Relaxed structures: Im-3m Li(100) on P213 CoSi(100)

8 cells of Li(100) on 5 of CoSi(100), with [011] along [012]; the film is strained by −0.4% and −0.4% in the plane and +0.8% along its normal. The learned potential PET-MAD placed the film on the substrate, for up to three pairs of terminations. DFT then relaxed up to 6 Å on each side of the interface, with the rest of the substrate held and the rest of the film rigid, and the same atoms of each slab alone.

The interface (Co60Li56Si60), relaxed in r2SCAN+rVV10:
176
Lattice="4.3759 8.7518 0 -8.7518 4.3759 0 0 0 38.4" pbc="T T F"
Co 0.474 1.757 7.717
Si -1.705 2.561 7.651
Co -3.902 6.132 7.717
Co 0.473 6.132 7.717
Si -6.081 6.937 7.651
Si -1.705 6.937 7.651
Si 2.671 6.937 7.651
Co -3.902 10.508 7.717
Co 0.474 10.508 7.717
Si -1.705 11.313 7.651
Si -3.958 3.941 8.293
Si 0.418 3.941 8.293
Si -3.958 8.317 8.293
Si 0.418 8.317 8.293
Si -3.958 12.693 8.293
Co -6.108 4.793 8.526
Co -1.732 4.793 8.526
Co -6.108 9.169 8.526
Co -1.732 9.169 8.526
Co 2.644 9.169 8.526
Si -0.408 1.772 9.793
Co -2.637 2.651 9.806
Si -4.784 6.148 9.793
Si -0.408 6.148 9.793
Co -7.013 7.027 9.806
Co -2.637 7.027 9.806
Co 1.739 7.027 9.806
Si -4.784 10.524 9.793
Si -0.408 10.524 9.793
Co -2.637 11.402 9.806
Si -6.983 4.781 10.607
Si -2.607 4.781 10.607
Si 1.769 4.781 10.607
Si -2.607 9.157 10.607
Si 1.769 9.157 10.607
Co -4.836 3.902 10.687
Co -0.46 3.902 10.687
Co -4.836 8.278 10.687
Co -0.46 8.278 10.687
Co 3.916 8.278 10.687
Co 0.455 1.722 11.939
Co -3.921 6.098 11.939
Co 0.455 6.098 11.939
Co -3.921 10.474 11.939
Co 0.455 10.474 11.939
Si -1.78 2.591 11.98
Si -6.156 6.967 11.98
Si -1.78 6.967 11.98
Si 2.596 6.967 11.98
Si -1.78 11.343 11.98
Si -3.966 3.966 12.794
Si 0.41 3.966 12.794
Co -6.108 4.832 12.839
Co -1.732 4.832 12.839
Si -3.966 8.342 12.794
Si 0.41 8.342 12.794
Co -6.108 9.207 12.839
Co -1.732 9.207 12.839
Co 2.644 9.207 12.839
Si -3.966 12.718 12.794
Co -2.644 2.644 14.116
Co -7.019 7.019 14.116
Co -2.644 7.019 14.116
Co 1.732 7.019 14.116
Co -2.644 11.395 14.116
Si -0.41 1.778 14.162
Si -4.786 6.154 14.162
Si -0.41 6.154 14.162
Si -4.786 10.53 14.162
Si -0.41 10.53 14.162
Co -4.834 3.919 15.033
Co -0.456 3.924 15.026
Si -6.97 4.78 14.98
Si -2.6 4.785 14.98
Si 1.778 4.778 14.978
Co -4.831 8.29 15.029
Co -0.463 8.293 15.025
Co 3.928 8.295 15.023
Si -2.601 9.156 14.976
Si 1.775 9.154 14.969
Co 0.461 1.718 16.291
Si -1.774 2.599 16.329
Co -3.918 6.091 16.313
Co 0.458 6.096 16.296
Si 2.616 6.963 16.331
Co -3.908 10.467 16.302
Co 0.46 10.472 16.294
Si -6.148 6.97 16.361
Si -1.78 6.974 16.374
Si -1.776 11.352 16.364
Si -3.994 3.974 17.199
Si 0.382 3.987 17.193
Co -6.131 4.835 17.233
Co -1.757 4.841 17.22
Si -3.98 8.332 17.182
Si 0.384 8.351 17.174
Co -6.122 9.213 17.202
Co -1.763 9.206 17.21
Co 2.625 9.204 17.18
Si -3.985 12.719 17.193
Co -2.644 2.625 18.418
Co -7.064 7.014 18.446
Co 1.726 7.022 18.398
Si -0.439 1.78 18.531
Co -2.673 6.978 18.502
Co -2.666 11.391 18.47
Si -0.396 6.149 18.618
Si -0.399 10.517 18.579
Si -4.825 6.133 18.658
Si -4.808 10.535 18.652
Co -4.872 8.316 19.3
Co -0.502 8.337 19.341
Si -2.716 9.155 19.342
Co -4.909 3.898 19.366
Co -0.504 3.962 19.381
Si -2.683 4.728 19.381
Si -7.067 4.824 19.411
Si 1.708 4.798 19.355
Co 3.842 8.333 19.355
Si 1.708 9.15 19.353
Li 1.244 7.006 20.718
Li -3.197 2.435 20.778
Li -1.438 6.435 20.846
Li -0.237 1.932 20.914
Li -6.437 7.267 20.851
Li -1.25 10.433 20.872
Li -3.313 11.662 20.946
Li -4.334 5.644 21.09
Li -5.258 10.029 21.252
Li -3.314 8.065 21.531
Li 0.641 4.643 21.874
Li 2.96 8.709 21.901
Li -2.062 4.12 22.135
Li -6.86 5.144 22.328
Li -0.133 8.576 22.256
Li -5.086 3.127 22.988
Li -5.633 8.15 23.695
Li -3.002 1.585 23.95
Li -0.07 2.615 23.89
Li -4.178 5.505 23.916
Li -1.201 6.267 23.884
Li 1.956 6.837 23.88
Li -2.456 9.48 23.877
Li -3.801 12.25 23.983
Li -2.311 3.839 25.829
Li 0.971 4.933 25.829
Li -6.687 6.027 25.829
Li -3.405 7.121 25.829
Li -0.123 8.215 25.829
Li 3.159 9.309 25.829
Li -4.499 10.403 25.829
Li -1.217 11.497 25.829
Li -0.125 2.749 27.527
Li -4.501 4.937 27.527
Li -1.219 6.031 27.527
Li 2.063 7.125 27.527
Li -5.595 8.219 27.527
Li -2.313 9.313 27.527
Li 0.969 10.407 27.527
Li -3.407 12.595 27.527
Li -2.313 3.849 29.22
Li 0.969 4.943 29.22
Li -6.689 6.037 29.22
Li -3.407 7.131 29.22
Li -0.125 8.225 29.22
Li 3.157 9.319 29.22
Li -4.501 10.413 29.22
Li -1.219 11.507 29.22
Li -0.128 2.758 31.082
Li -4.504 4.946 31.082
Li -1.222 6.04 31.082
Li 2.06 7.134 31.082
Li -5.598 8.228 31.082
Li -2.316 9.321 31.082
Li 0.966 10.415 31.082
Li -3.41 12.603 31.082

The strained slab of Im-3m Li(100) alone (Li56), relaxed in r2SCAN+rVV10:
56
Lattice="4.3759 8.7518 0 -8.7518 4.3759 0 0 0 24" pbc="T T F"
Li -0.151 2.76 6.563
Li -4.527 4.948 6.563
Li -1.245 6.042 6.563
Li 2.037 7.136 6.563
Li -5.621 8.23 6.563
Li -2.339 9.324 6.563
Li 0.943 10.418 6.563
Li -3.433 12.606 6.563
Li -2.338 3.853 8.437
Li 0.944 4.947 8.437
Li -6.714 6.041 8.437
Li -3.432 7.135 8.437
Li -0.15 8.229 8.437
Li 3.132 9.323 8.437
Li -4.526 10.417 8.437
Li -1.244 11.511 8.437
Li -0.149 2.757 10.207
Li -4.525 4.945 10.207
Li -1.243 6.039 10.207
Li 2.039 7.133 10.207
Li -5.619 8.226 10.207
Li -2.337 9.32 10.207
Li 0.945 10.414 10.207
Li -3.431 12.602 10.207
Li -2.337 3.849 12.001
Li 0.945 4.943 12.001
Li -6.713 6.037 12.001
Li -3.431 7.131 12.001
Li -0.149 8.225 12.001
Li 3.133 9.319 12.001
Li -4.525 10.413 12.001
Li -1.243 11.507 12.001
Li -0.151 2.759 13.698
Li -4.526 4.947 13.698
Li -1.244 6.041 13.698
Li 2.038 7.134 13.698
Li -5.62 8.229 13.698
Li -2.338 9.322 13.698
Li 0.943 10.416 13.698
Li -3.432 12.604 13.698
Li -2.338 3.859 15.391
Li 0.943 4.953 15.391
Li -6.714 6.047 15.391
Li -3.433 7.141 15.391
Li -0.151 8.235 15.391
Li 3.131 9.329 15.391
Li -4.526 10.423 15.391
Li -1.244 11.517 15.391
Li -0.153 2.768 17.253
Li -4.529 4.955 17.253
Li -1.247 6.049 17.253
Li 2.035 7.143 17.253
Li -5.623 8.237 17.253
Li -2.341 9.331 17.253
Li 0.941 10.425 17.253
Li -3.435 12.613 17.253
